Relaxed structures from a DFT study of interstitial H in amorphous In-Ga-Zn oxide (In:Ga:Zn = 2:2:1)

They can include metastable forms and reference structures, such as a clean host or a free molecule. Learned potentials proposed many of the starting structures, and made any amorphous part.

A periodic cell (Ga28HIn28O98Zn14, net moment 1 μB), relaxed in r2SCAN:
169
Lattice="12.8371 0 0 0 12.8371 0 0 0 12.8371" pbc="T T T"
O 6.854 9.427 0.131
O 0.322 0.048 0.409
O 6.167 1.419 0.355
O 4.711 11.47 0.365
Ga 7.747 0.512 0.539
O 9.089 1.726 0.574
Ga 11.656 11.842 0.596
In 5.712 3.45 0.71
O 2.542 4.983 0.654
O 6.669 6.593 0.686
Ga 11.234 8.695 0.728
Ga 1.418 9.888 0.85
Ga 2.525 3.162 1.088
O 9.343 4.938 1.21
In 1.002 6.336 1.15
O 9.481 8.818 1.234
O 2.064 8.254 1.299
O 12.419 10.146 1.27
In 8.29 10.558 1.287
O 3.219 0.802 1.489
O 12.449 4.595 1.474
In 5.561 8.128 1.6
O 11.965 7.328 1.717
Ga 7.731 5.635 1.82
O 10.309 11.936 1.797
Ga 1.415 0.342 1.913
O 2.161 11.239 1.853
Zn 10.9 5.732 1.978
O 7.392 12.304 2.033
Ga 3.994 11.182 2.055
In 9.223 2.955 2.21
O 7.061 3.941 2.172
O 1.376 2.342 2.331
O 4.164 3.443 2.355
O 11.186 2.316 2.59
Ga 12.718 3.296 2.83
O 4.331 6.694 2.815
O 7.251 9.3 2.775
O 4.431 9.491 2.783
In 4.352 1.375 3.149
O 1.251 6.515 3.274
O 7.844 6.602 3.329
In 2.749 8.069 3.29
Zn 12.398 10.645 3.261
O 0.225 12.744 3.259
In 10.8 0.386 3.378
In 9.054 8.256 3.354
O 6.323 1.782 3.513
Ga 4.145 4.981 3.476
O 4.734 12.026 3.543
O 10.904 9.187 3.703
Ga 7.296 0.188 3.769
O 8.89 1.198 3.794
O 10.566 6.296 3.878
In 12.331 7.608 4.035
O 0.852 9.35 3.976
Ga 6.853 3.474 4.15
O 8.748 3.897 4.078
In 6.007 10.122 4.26
O 12.752 3.971 4.548
O 5.691 4.843 4.511
O 2.88 4.523 4.727
O 7.575 11.445 4.72
O 11.349 11.61 4.679
O 3.168 1.192 4.794
Zn 6.57 6.536 4.782
Zn 1.229 5.465 4.977
Ga 9.718 5.197 5.077
O 5.933 8.223 5.288
O 2.982 8.555 5.309
In 0.314 0.043 5.408
Ga 10.441 10.088 5.368
O 11.225 1.308 5.476
Zn 9.083 2.313 5.47
O 8.989 8.807 5.481
Ga 1.512 9.659 5.676
O 5.898 0.328 5.816
O 0.464 6.997 5.822
O 1.861 11.531 5.762
In 3.906 12.335 5.777
In 2.684 2.84 5.915
O 7.102 3.004 6.011
Ga 12.133 2.966 6.02
O 8.192 5.972 6.084
O 0.867 1.887 6.23
O 10.342 3.81 6.175
Ga 4.505 8.615 6.317
O 4.808 10.496 6.301
O 11.81 9.406 6.416
O 9.7 11.303 6.743
O 10.713 6.562 6.85
Ga 9.132 7.521 6.756
In 7.58 11.784 6.804
Ga 10.514 0.208 6.864
O 8.694 0.933 6.896
Ga 6.13 1.629 7.087
O 4.364 2.34 7.377
In 7.341 4.559 7.476
O 1.456 9.605 7.531
O 12.285 12.232 7.468
O 2.492 4.172 7.61
In 12.477 7.747 7.569
O 12.511 3.852 7.673
O 4.162 7.969 7.976
O 6.889 10.1 7.973
Zn 11.166 10.503 7.961
Zn 1.432 11.581 7.993
O 3.347 12.386 8.034
In 10.815 4.899 8.149
O 5.526 5.341 8.115
Ga 4.228 4.067 8.233
O 10.85 1.372 8.35
O 6.353 12.769 8.279
O 6.825 2.696 8.537
O 8.826 7.82 8.51
In 4.976 10.942 8.574
In 8.925 2.042 8.744
Ga 1.129 3.506 8.712
O 9.002 4.179 8.739
Ga 2.574 8.618 8.65
O 1.258 7.407 8.986
O 11.629 9.036 9.149
Ga 7.585 9.009 9.218
In 3.548 1.25 9.312
Ga 11.763 0.073 9.38
O 1.506 1.841 9.393
Zn 5.041 6.821 9.42
O 11.684 6.263 9.52
O 10.359 11.63 9.451
O 3.339 9.973 9.638
H 8.292 11.969 9.656
O 4.182 3.374 9.944
O 0.502 11.765 9.858
O 1.151 4.584 10.208
In 10.261 7.718 10.232
O 6.407 7.96 10.169
Zn 6.89 12.653 10.217
Ga 0.553 6.326 10.296
O 5.801 11.009 10.54
O 5.306 0.954 10.571
O 8.251 1.477 10.628
In 6.333 2.773 10.573
O 3.739 6.304 10.728
O 8.772 9.413 10.66
In 12.473 9.975 10.827
Zn 2.406 11.2 10.758
O 11.66 0.984 11
Ga 9.396 11.154 10.995
O 2.766 0.183 11.176
In 0.864 1.102 11.395
In 2.929 4.499 11.399
O 9.041 6.52 11.41
Zn 10.01 1.839 11.672
O 10.628 3.676 11.671
O 11.546 8.339 11.81
O 1.17 6.846 11.917
In 7.507 7.729 11.938
O 1.458 9.944 11.858
O 7.011 4.095 11.958
Zn 9.016 4.685 11.965
Zn 2.97 7.65 11.963
O 10.996 11.024 11.953
Ga 5.367 10.125 12.062
O 8.263 11.878 12.314
O 1.189 2.874 12.429
In 4.356 0.613 12.493
Zn 12.284 3.675 12.524
O 3.915 2.878 12.574
O 4.414 8.657 12.635

A periodic cell (Ga28HIn28O98Zn14, net moment 1 μB), relaxed in HSE06:
169
Lattice="12.8371 0 0 0 12.8371 0 0 0 12.8371" pbc="T T T"
O 6.861 9.406 0.141
O 0.315 0.055 0.413
O 6.118 1.393 0.391
O 4.697 11.473 0.351
Ga 7.699 0.498 0.59
O 9.038 1.708 0.582
O 2.51 5.006 0.643
Ga 11.668 11.833 0.595
In 5.694 3.429 0.706
O 6.651 6.594 0.723
Ga 11.215 8.682 0.735
Ga 1.405 9.878 0.863
Ga 2.489 3.197 1.086
O 9.323 4.94 1.232
In 0.982 6.351 1.16
O 2.068 8.252 1.301
O 9.482 8.851 1.275
O 12.402 10.134 1.254
In 8.238 10.535 1.345
O 3.22 0.745 1.526
O 12.43 4.598 1.487
In 5.518 8.124 1.6
O 11.949 7.323 1.708
O 10.327 11.932 1.793
Ga 1.404 0.317 1.915
Ga 7.71 5.627 1.853
O 2.152 11.228 1.851
Zn 10.887 5.732 2.012
Ga 3.988 11.198 2.055
O 7.391 12.288 2.082
In 9.2 2.949 2.2
O 7.037 3.933 2.169
O 1.356 2.321 2.305
O 4.14 3.452 2.347
O 11.158 2.299 2.574
Ga 12.692 3.271 2.808
O 4.307 6.706 2.83
O 7.241 9.28 2.81
O 4.424 9.5 2.781
In 4.341 1.392 3.142
O 1.233 6.545 3.275
In 2.733 8.086 3.302
Zn 12.333 10.641 3.281
O 0.192 12.709 3.261
In 10.764 0.38 3.378
O 7.861 6.598 3.358
In 9.053 8.259 3.382
O 6.303 1.78 3.524
Ga 4.144 4.985 3.475
O 4.742 12.016 3.556
O 10.895 9.183 3.732
Ga 7.268 0.185 3.83
O 8.871 1.192 3.808
O 10.564 6.311 3.905
O 0.839 9.364 3.954
O 8.729 3.892 4.063
In 12.333 7.621 4.069
Ga 6.84 3.464 4.157
In 6 10.112 4.275
O 12.745 3.957 4.512
O 5.691 4.845 4.503
O 2.888 4.516 4.724
O 11.247 11.631 4.741
O 3.184 1.196 4.799
Zn 6.555 6.545 4.793
O 7.588 11.42 4.755
Zn 1.224 5.438 4.938
Ga 9.681 5.193 5.055
O 5.893 8.228 5.305
O 2.938 8.592 5.318
In 0.382 0.117 5.362
Ga 10.45 10.064 5.425
O 11.277 1.321 5.452
Zn 9.078 2.324 5.468
O 9.019 8.81 5.532
Ga 1.458 9.695 5.671
O 1.87 11.562 5.742
In 3.938 12.331 5.741
O 5.932 0.316 5.82
O 0.44 6.929 5.833
In 2.723 2.847 5.921
O 7.109 2.994 6.02
Ga 12.142 2.991 6.003
O 10.347 3.825 6.147
O 8.189 5.965 6.099
O 0.893 1.932 6.219
Ga 4.462 8.635 6.326
O 11.963 9.333 6.278
O 4.802 10.506 6.331
Ga 10.567 0.19 6.798
O 8.744 0.887 6.849
Ga 9.103 7.504 6.794
In 7.601 11.785 6.812
O 10.694 6.577 6.91
O 9.802 11.253 6.973
Ga 6.124 1.608 7.106
O 4.377 2.358 7.377
O 12.361 12.279 7.429
In 7.34 4.54 7.485
O 1.448 9.69 7.541
O 2.496 4.17 7.609
In 12.463 7.661 7.574
O 12.492 3.847 7.679
Zn 11.713 10.494 7.801
O 4.109 7.972 7.977
O 6.915 10.125 7.99
Zn 1.551 11.661 7.984
O 3.395 12.454 8.028
O 5.535 5.339 8.124
Ga 4.229 4.078 8.232
In 10.8 4.883 8.152
O 10.849 1.318 8.326
O 6.447 12.777 8.324
O 6.828 2.687 8.539
O 8.773 7.793 8.541
In 5.018 11.012 8.582
In 8.912 1.979 8.718
Ga 1.125 3.524 8.704
O 9.013 4.115 8.71
Ga 2.558 8.689 8.65
H 9.723 11.465 8.708
O 1.224 7.498 9.018
O 11.59 9.102 9.106
Ga 7.544 9.002 9.233
In 3.511 1.293 9.336
Ga 11.762 0.093 9.39
O 1.475 1.861 9.405
Zn 5.003 6.825 9.412
O 11.685 6.293 9.501
O 3.346 10.053 9.611
O 10.039 11.832 9.561
O 0.406 11.718 9.805
O 4.164 3.4 9.944
O 1.167 4.622 10.185
In 10.225 7.716 10.206
O 6.374 7.959 10.183
Ga 0.557 6.351 10.3
Zn 6.853 12.701 10.288
O 5.89 10.995 10.538
O 5.223 0.993 10.596
O 8.224 1.373 10.581
In 6.308 2.77 10.551
O 8.757 9.416 10.65
O 3.718 6.312 10.748
In 12.489 9.918 10.823
Zn 2.385 11.213 10.784
O 11.642 0.981 10.998
O 2.702 0.199 11.19
Ga 9.375 11.069 11.16
In 0.832 1.152 11.424
In 2.921 4.509 11.399
O 9.01 6.532 11.404
Zn 9.953 1.819 11.671
O 10.576 3.653 11.68
O 11.468 8.367 11.794
O 1.125 6.882 11.929
In 7.446 7.683 11.945
O 1.442 9.95 11.866
O 11.047 11.077 11.894
O 6.982 4.058 11.954
Zn 8.989 4.696 11.977
Zn 2.962 7.646 11.99
Ga 5.392 10.137 12.068
O 8.205 11.866 12.33
O 1.14 2.916 12.428
In 4.303 0.623 12.506
Zn 12.226 3.702 12.545
O 3.869 2.879 12.591
O 4.426 8.667 12.626

A periodic cell (Ga28HIn28O98Zn14, charge -1), relaxed in r2SCAN:
169
Lattice="12.8371 0 0 0 12.8371 0 0 0 12.8371" pbc="T T T"
O 6.826 9.435 0.154
O 0.275 0.067 0.424
O 6.134 1.427 0.416
O 4.71 11.472 0.371
Ga 7.702 0.5 0.635
O 9.053 1.717 0.607
O 2.517 4.989 0.621
Ga 11.601 11.87 0.64
In 5.702 3.466 0.707
O 6.681 6.622 0.688
Ga 11.199 8.743 0.69
Ga 1.364 9.909 0.811
Ga 2.508 3.167 1.073
In 0.988 6.362 1.11
O 9.33 4.946 1.218
O 9.45 8.815 1.236
O 2.033 8.285 1.278
O 12.382 10.17 1.29
In 8.277 10.588 1.315
O 3.192 0.826 1.475
O 12.438 4.606 1.454
In 5.55 8.143 1.59
O 11.943 7.353 1.671
Ga 7.726 5.66 1.827
O 2.143 11.25 1.82
Ga 1.394 0.348 1.908
Zn 10.893 5.754 1.945
O 10.285 11.947 1.878
Ga 3.972 11.175 2.048
O 7.358 12.311 2.148
In 9.195 2.964 2.217
O 7.037 3.981 2.173
O 1.355 2.356 2.326
O 4.141 3.467 2.339
O 11.157 2.327 2.61
Ga 12.694 3.307 2.809
O 4.31 6.71 2.8
O 7.247 9.298 2.791
O 4.422 9.496 2.788
In 4.351 1.388 3.118
O 1.245 6.523 3.232
In 2.724 8.102 3.274
Zn 12.382 10.676 3.263
O 0.214 12.751 3.267
In 10.757 0.41 3.428
O 7.85 6.609 3.35
In 9.053 8.27 3.361
O 6.311 1.828 3.467
Ga 4.14 5 3.463
O 4.703 12.029 3.536
O 10.898 9.204 3.699
Ga 7.223 0.205 3.908
O 8.847 1.205 3.86
O 10.568 6.307 3.862
O 0.847 9.362 3.939
In 12.331 7.623 3.983
Ga 6.841 3.487 4.148
O 8.735 3.915 4.072
In 6.015 10.121 4.272
O 12.733 3.987 4.525
O 5.677 4.855 4.518
O 2.878 4.53 4.713
O 11.331 11.631 4.71
O 3.175 1.195 4.777
Zn 6.569 6.539 4.795
O 7.604 11.399 4.779
Zn 1.224 5.46 4.924
Ga 9.716 5.203 5.055
O 5.905 8.216 5.287
O 2.931 8.56 5.311
In 0.346 0.059 5.404
Ga 10.48 10.079 5.382
O 11.235 1.323 5.489
Zn 9.08 2.325 5.496
O 9.04 8.797 5.514
O 5.95 0.357 5.69
Ga 1.424 9.658 5.686
O 1.873 11.52 5.738
In 3.926 12.327 5.732
O 0.452 6.979 5.769
In 2.716 2.845 5.905
O 7.116 2.996 6.002
Ga 12.145 2.979 6.003
O 8.202 5.967 6.088
O 0.886 1.916 6.202
O 10.35 3.825 6.163
Ga 4.463 8.62 6.299
O 11.965 9.429 6.329
O 4.817 10.497 6.281
Ga 9.135 7.503 6.784
O 9.754 11.258 6.822
Ga 10.548 0.175 6.852
O 8.714 0.896 6.896
O 10.73 6.567 6.875
In 7.622 11.733 6.853
Ga 6.148 1.577 7.07
O 4.389 2.325 7.349
O 12.351 12.248 7.421
In 7.352 4.538 7.475
In 12.514 7.713 7.531
O 2.521 4.165 7.603
O 1.489 9.621 7.552
O 12.517 3.827 7.677
Zn 11.3 10.47 7.928
O 4.181 7.992 7.978
O 6.883 10.066 7.988
Zn 1.483 11.6 7.978
O 3.377 12.388 8.009
O 5.542 5.338 8.103
Ga 4.26 4.045 8.223
In 10.827 4.887 8.155
O 6.329 12.761 8.226
O 10.837 1.294 8.368
O 6.83 2.676 8.522
O 8.806 7.783 8.532
In 4.968 10.923 8.569
In 8.926 2.012 8.744
Ga 1.156 3.499 8.702
O 9.016 4.151 8.722
Ga 2.575 8.604 8.663
O 1.311 7.312 8.904
O 11.682 8.93 9.086
Ga 7.583 8.994 9.249
In 3.579 1.234 9.318
Ga 11.83 0.071 9.379
O 1.54 1.842 9.386
Zn 5.066 6.823 9.412
O 11.685 6.194 9.568
O 10.734 11.407 9.597
O 3.334 9.95 9.667
O 0.598 11.853 9.841
H 8.372 11.888 9.762
O 4.208 3.36 9.931
O 1.173 4.571 10.203
In 10.287 7.698 10.219
O 6.413 7.946 10.208
Zn 6.915 12.603 10.194
Ga 0.573 6.319 10.269
O 5.782 10.986 10.527
O 5.325 0.947 10.58
O 8.274 1.532 10.639
In 6.379 2.744 10.578
O 3.759 6.292 10.713
O 8.778 9.388 10.68
In 12.296 10.131 10.771
Zn 2.376 11.184 10.762
O 11.668 0.997 10.999
Ga 9.316 11.201 10.954
O 2.785 0.174 11.182
In 0.878 1.078 11.39
In 2.952 4.485 11.377
O 9.066 6.517 11.427
Zn 9.991 1.824 11.696
O 10.612 3.662 11.703
O 11.535 8.402 11.777
O 1.3 10.026 11.833
O 1.18 6.875 11.88
Zn 2.989 7.63 11.942
O 7 4.101 11.961
Zn 9.004 4.681 11.973
In 7.572 7.774 11.967
Ga 5.354 10.126 12.055
O 10.829 11.012 12.089
O 1.183 2.855 12.424
O 8.201 11.886 12.4
In 4.363 0.612 12.491
Zn 12.284 3.657 12.509
O 3.909 2.889 12.564
O 4.378 8.676 12.641

A periodic cell (Ga28HIn28O98Zn14, charge -1), relaxed in HSE06:
169
Lattice="12.8371 0 0 0 12.8371 0 0 0 12.8371" pbc="T T T"
O 6.825 9.421 0.131
O 0.287 0.073 0.436
O 6.116 1.4 0.441
O 4.7 11.47 0.379
Ga 7.698 0.494 0.648
O 9.035 1.72 0.618
O 2.5 5.004 0.597
Ga 11.614 11.877 0.644
In 5.705 3.436 0.709
O 6.699 6.637 0.692
Ga 11.196 8.75 0.714
Ga 1.357 9.916 0.816
Ga 2.498 3.195 1.062
In 0.975 6.375 1.101
O 9.332 4.945 1.23
O 2.023 8.29 1.272
O 9.459 8.856 1.273
O 12.38 10.173 1.3
In 8.247 10.575 1.303
O 3.211 0.777 1.506
O 12.445 4.608 1.466
In 5.552 8.144 1.574
O 11.94 7.354 1.676
Ga 7.724 5.654 1.829
O 2.136 11.24 1.835
Ga 1.397 0.341 1.922
O 10.317 11.979 1.886
Zn 10.899 5.75 1.973
Ga 3.963 11.188 2.056
In 9.203 2.965 2.214
O 7.033 3.977 2.165
O 7.375 12.3 2.155
O 1.364 2.356 2.303
O 4.144 3.471 2.334
O 11.157 2.338 2.626
Ga 12.706 3.3 2.81
O 4.316 6.701 2.775
O 7.231 9.296 2.776
O 4.424 9.494 2.761
In 4.362 1.392 3.113
O 1.242 6.544 3.22
In 2.742 8.079 3.238
O 7.883 6.61 3.342
Zn 12.356 10.672 3.277
O 0.222 12.763 3.294
In 10.766 0.42 3.438
In 9.042 8.289 3.359
O 6.313 1.821 3.481
Ga 4.157 4.997 3.464
O 4.71 12.013 3.552
O 10.892 9.19 3.72
Ga 7.238 0.202 3.908
O 8.855 1.2 3.867
O 10.595 6.291 3.882
In 12.335 7.635 4.001
O 0.843 9.376 3.967
Ga 6.846 3.484 4.147
O 8.733 3.907 4.061
In 6.004 10.126 4.247
O 12.769 3.969 4.523
O 5.701 4.87 4.5
O 2.898 4.538 4.718
O 11.309 11.628 4.71
O 3.239 1.224 4.791
Zn 6.608 6.55 4.795
O 7.573 11.395 4.785
Zn 1.232 5.469 4.908
Ga 9.716 5.19 5.044
O 5.93 8.234 5.274
O 3.004 8.568 5.252
In 0.329 0.046 5.423
Ga 10.426 10.093 5.386
O 11.235 1.317 5.504
Zn 9.087 2.326 5.5
O 9.004 8.789 5.496
Ga 1.568 9.698 5.625
O 5.972 0.36 5.714
O 1.911 11.557 5.732
In 3.959 12.356 5.748
O 0.458 6.99 5.761
In 2.716 2.851 5.898
O 7.115 3.012 6.006
Ga 12.157 2.973 5.998
O 10.372 3.828 6.142
O 8.231 5.966 6.095
O 0.898 1.906 6.177
Ga 4.504 8.624 6.297
O 4.8 10.505 6.301
O 11.798 9.394 6.395
Ga 9.177 7.509 6.773
O 9.707 11.286 6.816
Ga 10.538 0.173 6.864
O 8.706 0.92 6.908
O 10.759 6.57 6.908
In 7.594 11.751 6.852
Ga 6.159 1.591 7.082
O 4.398 2.319 7.354
O 12.34 12.237 7.405
In 7.365 4.538 7.472
In 12.523 7.755 7.506
O 1.464 9.593 7.47
O 2.532 4.144 7.598
O 12.515 3.796 7.687
O 4.154 7.965 7.945
O 6.869 10.092 8.005
Zn 11.231 10.45 7.956
Zn 1.472 11.583 7.965
O 3.378 12.402 8.015
O 5.552 5.317 8.094
Ga 4.27 4.027 8.22
In 10.852 4.892 8.153
O 6.324 12.771 8.237
O 10.822 1.262 8.39
O 6.838 2.69 8.528
O 8.838 7.821 8.513
Ga 2.555 8.601 8.609
In 4.955 10.941 8.57
In 8.93 2.016 8.745
Ga 1.166 3.498 8.703
O 9.04 4.141 8.681
O 1.29 7.324 8.891
O 11.703 8.911 9.128
Ga 7.596 8.997 9.229
In 3.577 1.233 9.328
Ga 11.824 0.048 9.392
O 1.555 1.851 9.403
Zn 5.058 6.811 9.389
O 11.666 6.153 9.625
O 3.286 9.966 9.595
O 10.72 11.396 9.605
O 0.585 11.825 9.814
H 8.367 11.878 9.778
O 4.211 3.355 9.93
O 1.204 4.588 10.184
In 10.292 7.688 10.228
O 6.421 7.933 10.164
Zn 6.894 12.592 10.2
Ga 0.569 6.322 10.259
O 5.725 10.995 10.534
O 5.312 0.957 10.598
O 8.277 1.537 10.628
In 6.381 2.734 10.569
O 3.774 6.273 10.716
O 8.765 9.381 10.679
Zn 2.351 11.183 10.744
In 12.284 10.121 10.786
O 11.686 0.987 11.002
Ga 9.309 11.185 10.969
O 2.773 0.173 11.19
In 0.881 1.092 11.401
In 2.961 4.477 11.366
O 9.038 6.52 11.408
Zn 9.987 1.817 11.699
O 10.601 3.649 11.726
O 11.497 8.419 11.8
O 1.278 10.051 11.844
O 1.168 6.884 11.872
Zn 2.998 7.599 11.941
In 7.532 7.757 11.928
O 6.98 4.074 11.963
Zn 9.008 4.691 11.982
Ga 5.344 10.131 12.069
O 10.839 11.042 12.085
O 1.174 2.865 12.416
O 8.198 11.879 12.415
In 4.347 0.605 12.499
Zn 12.276 3.666 12.526
O 3.898 2.885 12.578
O 4.386 8.663 12.63

A periodic cell (Ga28In28O98Zn14), relaxed in r2SCAN:
168
Lattice="12.8371 0 0 0 12.8371 0 0 0 12.8371" pbc="T T T"
O 6.869 9.431 0.109
O 6.168 1.419 0.298
O 4.713 11.481 0.32
O 0.336 0.055 0.379
Ga 7.751 0.515 0.467
O 9.084 1.734 0.534
Ga 11.682 11.836 0.551
In 5.713 3.447 0.69
O 2.553 4.993 0.651
O 6.661 6.593 0.673
Ga 11.25 8.691 0.697
Ga 1.438 9.886 0.827
Ga 2.525 3.172 1.07
In 1.01 6.339 1.148
O 9.343 4.942 1.191
O 9.498 8.828 1.207
O 12.436 10.144 1.239
O 2.081 8.255 1.286
In 8.3 10.555 1.251
O 3.225 0.807 1.474
O 12.449 4.603 1.457
In 5.56 8.136 1.583
O 11.971 7.332 1.702
O 10.312 11.944 1.727
Ga 7.729 5.636 1.805
O 2.172 11.244 1.822
Ga 1.422 0.35 1.885
Zn 10.899 5.741 1.959
Ga 4.007 11.192 2.02
O 7.409 12.305 1.961
O 7.063 3.938 2.15
In 9.22 2.954 2.181
O 1.377 2.348 2.306
O 4.169 3.442 2.342
O 11.19 2.322 2.551
Ga 12.719 3.302 2.808
O 4.333 6.705 2.808
O 7.258 9.312 2.756
O 4.436 9.503 2.761
In 4.354 1.375 3.14
Zn 12.413 10.646 3.232
O 0.23 12.749 3.225
In 10.809 0.386 3.326
O 1.254 6.526 3.271
O 7.847 6.609 3.311
In 2.752 8.084 3.286
In 9.058 8.266 3.336
O 6.33 1.774 3.489
Ga 4.144 4.986 3.456
O 4.746 12.035 3.508
Ga 7.316 0.187 3.701
O 8.902 1.202 3.741
O 10.911 9.193 3.681
O 10.565 6.304 3.86
In 12.333 7.613 4.027
O 0.856 9.355 3.957
Ga 6.849 3.469 4.136
O 8.743 3.894 4.055
In 6.006 10.133 4.245
O 12.756 3.98 4.524
O 5.695 4.848 4.485
O 11.355 11.62 4.635
O 2.88 4.527 4.707
O 7.572 11.469 4.68
O 3.16 1.192 4.776
Zn 6.561 6.547 4.759
Ga 9.705 5.203 5.046
Zn 1.233 5.476 4.974
O 5.921 8.233 5.271
O 2.972 8.582 5.3
Ga 10.463 10.096 5.346
In 0.304 0.056 5.378
O 11.228 1.32 5.443
Zn 9.087 2.32 5.436
O 9.006 8.817 5.464
Ga 1.48 9.666 5.674
O 5.876 0.317 5.84
O 0.467 7.01 5.824
O 1.839 11.544 5.757
In 3.893 12.339 5.774
In 2.684 2.843 5.897
O 7.093 3 5.995
Ga 12.133 2.978 5.996
O 10.342 3.826 6.145
O 8.191 5.978 6.06
O 0.864 1.894 6.212
Ga 4.496 8.633 6.308
O 4.811 10.508 6.285
O 11.854 9.446 6.389
Ga 9.122 7.528 6.741
O 9.7 11.317 6.697
Ga 10.517 0.233 6.843
O 10.714 6.591 6.847
In 7.582 11.809 6.774
O 8.706 0.95 6.851
Ga 6.126 1.617 7.1
O 4.358 2.349 7.372
In 7.34 4.561 7.453
O 1.471 9.629 7.531
O 12.247 12.238 7.468
O 12.513 3.877 7.64
O 2.49 4.188 7.581
In 12.469 7.781 7.563
O 6.9 10.11 7.938
O 4.142 7.957 7.954
Zn 11.09 10.533 7.958
Zn 1.406 11.599 7.976
O 3.348 12.403 8.022
In 10.809 4.909 8.122
O 5.528 5.355 8.087
Ga 4.224 4.087 8.21
O 10.853 1.405 8.333
O 6.456 12.779 8.329
O 6.818 2.713 8.525
O 8.796 7.813 8.494
In 5.019 11.008 8.564
In 8.911 2.029 8.719
Ga 1.123 3.532 8.687
O 9.001 4.174 8.714
Ga 2.591 8.656 8.655
O 1.221 7.511 9.043
O 11.564 9.068 9.122
Ga 7.57 9.025 9.199
In 3.518 1.277 9.292
Ga 11.699 0.055 9.375
O 1.486 1.866 9.372
Zn 5.034 6.83 9.395
O 10.183 11.739 9.419
O 11.679 6.277 9.497
O 3.392 10.004 9.632
O 0.471 11.74 9.835
O 4.167 3.417 9.928
O 1.156 4.615 10.176
In 10.238 7.714 10.206
O 6.393 7.976 10.151
Ga 0.537 6.346 10.296
Zn 6.899 12.69 10.281
O 5.24 0.981 10.546
O 5.903 11.004 10.514
O 8.229 1.407 10.584
In 6.299 2.776 10.551
O 8.772 9.421 10.633
O 3.733 6.336 10.714
Zn 2.401 11.213 10.729
In 12.527 9.909 10.784
O 11.639 0.961 10.997
Ga 9.461 11.123 10.99
O 2.73 0.193 11.159
In 0.842 1.126 11.367
In 2.922 4.532 11.387
O 9.027 6.519 11.393
Zn 9.996 1.833 11.635
O 10.619 3.672 11.644
O 11.555 8.309 11.78
O 1.501 9.909 11.829
O 7.011 4.086 11.931
Zn 9.008 4.681 11.942
O 1.175 6.836 11.918
Zn 2.964 7.683 11.948
In 7.485 7.718 11.914
O 11.06 10.991 11.904
Ga 5.389 10.136 12.027
O 8.255 11.894 12.194
O 1.178 2.896 12.405
In 4.33 0.63 12.466
Zn 12.267 3.684 12.513
O 3.909 2.892 12.557
O 4.431 8.672 12.611
